Relaxed structures: Cd0.5625Mg0.4375Te/Hg0.4375Cd0.5625Te on CdTe(001)

Each layer is strained to the substrate's lattice, and an alloy is one quasirandom cell.

A superlattice of the two layers (Cd27Hg10Mg11Te48), relaxed in r2SCAN:
96
Lattice="9.232 0 0 0 9.232 0 0 0 38.9357" pbc="T T T"
Mg 4.619 4.617 0.824
Cd 9.221 4.622 0.839
Cd 4.621 9.225 0.83
Cd 9.227 9.23 0.837
Te 6.887 4.616 2.449
Te 2.337 4.65 2.423
Te 2.309 9.208 2.468
Te 6.923 9.229 2.489
Cd 2.312 2.325 4.048
Mg 6.925 2.316 4.03
Mg 2.308 6.916 4.05
Mg 6.923 6.912 4.039
Te 4.654 2.339 5.648
Te 9.199 2.341 5.643
Te 4.618 6.885 5.613
Te 9.229 6.883 5.61
Mg 4.624 4.622 7.248
Mg 9.225 4.622 7.249
Cd 4.626 9.219 7.226
Cd 9.223 9.219 7.225
Te 2.309 4.616 8.8
Te 6.924 4.655 8.827
Te 2.31 9.229 8.851
Te 6.924 9.205 8.881
Cd 2.314 2.322 10.464
Cd 6.918 2.33 10.453
Cd 2.316 6.907 10.471
Mg 6.919 6.913 10.462
Te 4.618 2.338 12.108
Te 9.229 2.316 12.087
Te 4.65 6.887 12.08
Te 9.202 6.919 12.056
Mg 4.622 4.621 13.704
Cd 9.219 4.627 13.72
Cd 4.626 9.22 13.69
Cd 9.225 9.224 13.699
Te 6.887 4.62 15.335
Te 2.338 4.655 15.301
Te 2.311 9.2 15.321
Te 6.924 9.229 15.355
Cd 2.317 2.318 16.904
Mg 6.92 2.314 16.9
Mg 2.313 6.921 16.924
Mg 6.916 6.92 16.917
Te 4.647 2.308 18.509
Te 9.208 2.311 18.49
Te 4.615 6.925 18.488
Te 9.229 6.925 18.469
Cd 4.618 4.622 20.136
Hg 9.23 4.623 20.134
Cd 4.617 9.227 20.135
Hg 9.23 9.23 20.133
Te 2.31 4.622 21.77
Te 6.919 4.619 21.781
Te 2.31 9.226 21.768
Te 6.919 9.227 21.778
Hg 2.308 2.308 23.407
Cd 6.926 2.305 23.403
Cd 2.306 6.925 23.411
Cd 6.924 6.924 23.414
Te 4.624 2.307 25.05
Te 9.228 2.312 25.044
Te 0 6.915 25.043
Te 4.614 6.924 25.047
Cd 4.616 0 26.682
Cd 0 4.614 26.686
Cd 4.617 4.616 26.684
Hg 9.231 9.231 26.681
Te 2.31 0.001 28.315
Te 2.308 4.614 28.312
Te 6.925 4.621 28.318
Te 6.919 9.227 28.322
Hg 2.307 2.307 29.957
Hg 6.923 2.307 29.96
Hg 2.308 6.924 29.955
Cd 6.923 6.922 29.96
Te 0 2.307 31.597
Te 4.614 2.308 31.602
Te 4.62 6.925 31.599
Te 9.231 6.925 31.593
Hg 0 0 33.239
Cd 4.614 0 33.231
Hg -0.001 4.616 33.233
Cd 4.615 4.617 33.229
Te 6.914 0.001 34.876
Te 2.313 4.62 34.871
Te 6.916 4.614 34.873
Te 2.315 9.23 34.877
Hg 2.314 2.311 36.515
Cd 6.921 2.308 36.509
Cd 2.311 6.924 36.513
Cd 6.917 6.923 36.504
Te 9.226 2.309 38.146
Te 9.227 6.927 38.133
Te 4.627 2.33 38.169
Te 4.617 6.896 38.156
